Relaxed structures from a DFT study of AlMe3 adsorbed on amorphous HfO2 with 6.7 F per nm²

They can include metastable forms and reference structures, such as a clean host or a free molecule. Learned potentials proposed many of the starting structures, and made any amorphous part.

A slab (AlC3F8H15Hf28O55), relaxed in r2SCAN+rVV10 with the first 49 atoms held:
110
Lattice="11.0452 0 0 -0.3012 10.8186 0 0 0 34" pbc="T T F"
H 3.936 6.808 5
O 4.146 7.473 5.655
H 0.503 1.544 6.021
H 2.618 3.776 6.006
O 1.034 0.885 6.479
O 1.971 3.436 6.627
H 6.892 8.544 6.691
O 1.544 9.102 6.869
O 9.528 8.735 7.066
Hf 3.057 7.979 7.209
H 4.377 10.627 7.22
O 2.018 6.307 7.3
O 4.565 9.685 7.311
O 6.901 8.257 7.61
Hf -0.088 9.996 7.559
O 10.165 4.413 7.75
Hf 2.333 1.742 7.914
O 4.261 1.958 7.916
Hf 1.026 4.792 7.981
H 6.879 6.044 7.958
O 9.872 0.572 8.287
O 6.962 5.309 8.578
O 7.571 2.533 8.751
Hf 8.725 8.243 8.782
O 1.72 0.124 8.932
Hf 5.617 9.168 9.042
O 1.548 3.061 9.13
Hf 8.717 4.309 9.109
O 3.958 7.954 9.117
Hf 5.618 2.347 9.356
O 9.403 6.454 9.389
O 10.53 9.066 9.431
O 5.564 0.263 9.567
Hf 8.797 1.012 9.78
O 7.66 9.826 9.836
O 0.983 5.385 9.872
O 5.046 4.194 9.951
O 6.887 7.56 9.973
O 9.74 2.813 10.215
Hf 6.206 5.764 10.69
O 1.466 8.172 10.661
Hf 0.733 10.249 10.7
Hf -0.152 6.857 10.828
Hf 0.517 3.438 10.92
O 7.726 4.499 10.956
O 4.279 2.079 11.061
O 6.846 1.814 11.203
Hf 3.387 7.977 11.179
O 5.192 9.052 11.168
O 9.966 0.184 11.249
O 0.992 1.504 11.349
O 4.188 6.145 11.367
Hf 5.158 0.308 11.65
O 10.292 5.046 11.608
O 2.785 10.186 11.565
Hf 7.385 8.716 11.745
Hf 4.026 3.96 11.805
O 9.407 8.121 11.804
O 2.041 4.117 12.186
O 6.863 6.84 12.392
O 6.699 10.458 12.536
Hf 7.376 3.17 12.624
O 5.77 4.37 12.659
O 0.431 9.901 12.718
O 0.399 6.862 12.928
Hf 10.747 1.073 12.979
O -0.054 3.153 13.243
O 2.966 8.11 13.236
O 8.797 1.767 13.296
O 4.387 0.232 13.527
O 3.782 2.791 13.556
Hf 10.287 5.131 13.591
Hf 2.227 10.127 13.74
O 8.298 4.731 13.761
Hf 10.141 8.605 13.75
O 7.902 8.671 13.918
O 1.529 1.206 14.027
Hf 1.9 3.33 14.125
Hf 7.861 0.207 14.216
O 6.457 1.847 14.189
Hf 7.5 6.618 14.248
O 9.567 10.511 14.306
O 3.291 5.243 14.387
Hf 1.891 6.875 14.404
O 9.491 6.817 14.62
F 5.485 7.187 14.731
O 0.83 5.035 14.845
O 0.936 8.625 14.865
Hf 4.588 1.659 14.95
F 5.88 10.236 15.339
F 5.194 3.672 15.645
F 3.008 10.813 15.619
Hf 4.623 5.606 15.772
F 2.834 2.695 15.881
F 6.78 5.661 15.951
H 8.577 1.642 16.107
F 3.159 7.143 16.057
H 9.271 0.137 16.737
C 8.366 0.747 16.715
Al 6.25 10.705 17.021
H 4.2 1.367 17.384
H 5.649 2.4 17.445
C 5.292 1.369 17.498
F 4.241 5.336 17.613
H 8.309 1.195 17.72
H 6.953 8.341 17.698
H 5.259 8.62 18.095
C 6.252 9.085 18.094
H 5.361 1.129 18.571
H 6.526 9.238 19.141

A slab (AlC3F8H15Hf28O55), relaxed in r2SCAN+rVV10 with the first 49 atoms held:
110
Lattice="11.0452 0 0 -0.3012 10.8186 0 0 0 34" pbc="T T F"
H 3.936 6.808 5
O 4.146 7.473 5.655
H 0.503 1.544 6.021
H 2.618 3.776 6.006
O 1.034 0.885 6.479
O 1.971 3.436 6.627
H 6.892 8.544 6.691
O 1.544 9.102 6.869
O 9.528 8.735 7.066
Hf 3.057 7.979 7.209
H 4.377 10.627 7.22
O 2.018 6.307 7.3
O 4.565 9.685 7.311
O 6.901 8.257 7.61
Hf -0.088 9.996 7.559
O 10.165 4.413 7.75
Hf 2.333 1.742 7.914
O 4.261 1.958 7.916
Hf 1.026 4.792 7.981
H 6.879 6.044 7.958
O 9.872 0.572 8.287
O 6.962 5.309 8.578
O 7.571 2.533 8.751
Hf 8.725 8.243 8.782
O 1.72 0.124 8.932
Hf 5.617 9.168 9.042
O 1.548 3.061 9.13
Hf 8.717 4.309 9.109
O 3.958 7.954 9.117
Hf 5.618 2.347 9.356
O 9.403 6.454 9.389
O 10.53 9.066 9.431
O 5.564 0.263 9.567
Hf 8.797 1.012 9.78
O 7.66 9.826 9.836
O 0.983 5.385 9.872
O 5.046 4.194 9.951
O 6.887 7.56 9.973
O 9.74 2.813 10.215
Hf 6.206 5.764 10.69
O 1.466 8.172 10.661
Hf 0.733 10.249 10.7
Hf -0.152 6.857 10.828
Hf 0.517 3.438 10.92
O 7.726 4.499 10.956
O 4.279 2.079 11.061
O 6.846 1.814 11.203
Hf 3.387 7.977 11.179
O 5.192 9.052 11.168
O 9.924 0.177 11.285
O 0.963 1.491 11.351
O 4.179 6.145 11.36
O 10.298 5.039 11.608
O 2.748 10.18 11.578
Hf 5.188 0.326 11.662
Hf 4.032 3.958 11.813
O 9.41 8.106 11.797
Hf 7.381 8.731 11.767
O 2.042 4.102 12.186
O 6.853 6.85 12.399
Hf 7.386 3.192 12.599
O 5.776 4.404 12.645
O 6.675 10.451 12.616
O 0.383 9.895 12.734
O 0.394 6.856 12.935
Hf 10.729 1.065 12.984
O -0.054 3.133 13.239
O 2.968 8.084 13.237
O 8.785 1.755 13.321
O 4.387 0.158 13.525
O 3.786 2.749 13.537
Hf 10.299 5.115 13.592
O 8.311 4.729 13.745
Hf 10.124 8.556 13.747
Hf 2.207 10.1 13.742
O 7.938 8.649 13.887
O 1.521 1.181 14.017
O 6.382 1.943 13.98
Hf 1.914 3.298 14.12
Hf 7.501 6.604 14.249
Hf 7.73 0.357 14.315
O 3.32 5.171 14.39
Hf 1.914 6.847 14.414
O 9.593 10.524 14.481
O 9.501 6.783 14.623
O 0.852 5.014 14.835
F 5.503 7.139 14.803
Hf 4.582 1.594 14.935
O 0.941 8.593 14.865
F 3.002 10.811 15.624
F 6.137 0.204 15.684
F 5.192 3.501 15.805
Hf 4.648 5.495 15.788
F 2.852 2.617 15.867
F 6.781 5.511 15.887
H 7.792 2.115 15.956
F 3.183 7.064 16.05
H 9.474 2.404 16.217
C 8.695 1.645 16.368
Al 9.513 10.747 16.358
H 7.384 9.11 16.492
H 8.902 8.239 16.746
H 1.026 1.092 16.865
C 8.393 9.197 16.91
C 0.446 0.263 17.277
H 0.798 10.206 17.261
H 8.481 1.628 17.445
F 4.226 5.286 17.619
H 8.253 9.281 17.994
H 0.25 0.499 18.329

A slab (AlC3F8H15Hf28O55), relaxed in r2SCAN+rVV10 with the first 49 atoms held:
110
Lattice="11.0452 0 0 -0.3012 10.8186 0 0 0 34" pbc="T T F"
H 3.936 6.808 5
O 4.146 7.473 5.655
H 0.503 1.544 6.021
H 2.618 3.776 6.006
O 1.034 0.885 6.479
O 1.971 3.436 6.627
H 6.892 8.544 6.691
O 1.544 9.102 6.869
O 9.528 8.735 7.066
Hf 3.057 7.979 7.209
H 4.377 10.627 7.22
O 2.018 6.307 7.3
O 4.565 9.685 7.311
O 6.901 8.257 7.61
Hf -0.088 9.996 7.559
O 10.165 4.413 7.75
Hf 2.333 1.742 7.914
O 4.261 1.958 7.916
Hf 1.026 4.792 7.981
H 6.879 6.044 7.958
O 9.872 0.572 8.287
O 6.962 5.309 8.578
O 7.571 2.533 8.751
Hf 8.725 8.243 8.782
O 1.72 0.124 8.932
Hf 5.617 9.168 9.042
O 1.548 3.061 9.13
Hf 8.717 4.309 9.109
O 3.958 7.954 9.117
Hf 5.618 2.347 9.356
O 9.403 6.454 9.389
O 10.53 9.066 9.431
O 5.564 0.263 9.567
Hf 8.797 1.012 9.78
O 7.66 9.826 9.836
O 0.983 5.385 9.872
O 5.046 4.194 9.951
O 6.887 7.56 9.973
O 9.74 2.813 10.215
Hf 6.206 5.764 10.69
O 1.466 8.172 10.661
Hf 0.733 10.249 10.7
Hf -0.152 6.857 10.828
Hf 0.517 3.438 10.92
O 7.726 4.499 10.956
O 4.279 2.079 11.061
O 6.846 1.814 11.203
Hf 3.387 7.977 11.179
O 5.192 9.052 11.168
O 9.978 0.187 11.251
O 1.009 1.502 11.352
O 4.184 6.153 11.358
O 10.281 5.036 11.604
O 2.814 10.207 11.612
Hf 5.124 0.307 11.684
Hf 7.375 8.716 11.736
Hf 4.024 3.974 11.786
O 9.405 8.126 11.786
O 2.04 4.143 12.181
O 6.879 6.839 12.379
O 6.641 10.441 12.548
Hf 7.398 3.179 12.6
O 5.777 4.38 12.618
O 0.437 9.893 12.708
O 0.38 6.849 12.912
Hf 10.776 1.077 12.988
O -0.023 3.151 13.239
O 2.944 8.095 13.226
O 8.842 1.794 13.284
O 3.788 2.83 13.529
Hf 10.269 5.124 13.588
O 4.407 0.215 13.7
Hf 10.129 8.602 13.74
Hf 2.211 10.093 13.746
O 8.28 4.743 13.779
O 7.899 8.688 13.888
O 1.571 1.181 14.051
O 6.489 1.904 14.118
Hf 1.914 3.346 14.125
Hf 7.909 0.194 14.174
Hf 7.488 6.63 14.25
O 9.598 10.519 14.319
O 3.278 5.252 14.429
Hf 1.859 6.857 14.393
O 9.481 6.822 14.604
F 5.433 7.172 14.6
O 0.812 5.033 14.839
O 0.898 8.601 14.842
Hf 4.703 1.802 14.936
F 5.257 3.789 15.608
Hf 4.592 5.698 15.812
F 2.854 10.322 15.766
F 2.862 2.698 15.857
F 6.748 5.813 16.004
F 6.921 10.762 15.958
F 3.082 7.176 16.054
H 5.348 8.645 16.469
H 6.033 1.696 16.872
C 5.063 1.378 17.291
Al 3.709 10.394 17.367
C 4.984 8.902 17.468
H 4.51 2.269 17.603
F 4.14 5.307 17.612
H 4.528 8.022 17.93
H 5.867 9.165 18.058
H 5.447 0.957 18.232
H 2.004 0.752 18.446
H 1.602 9.832 18.698
C 2.294 10.679 18.674
H 2.676 10.8 19.692
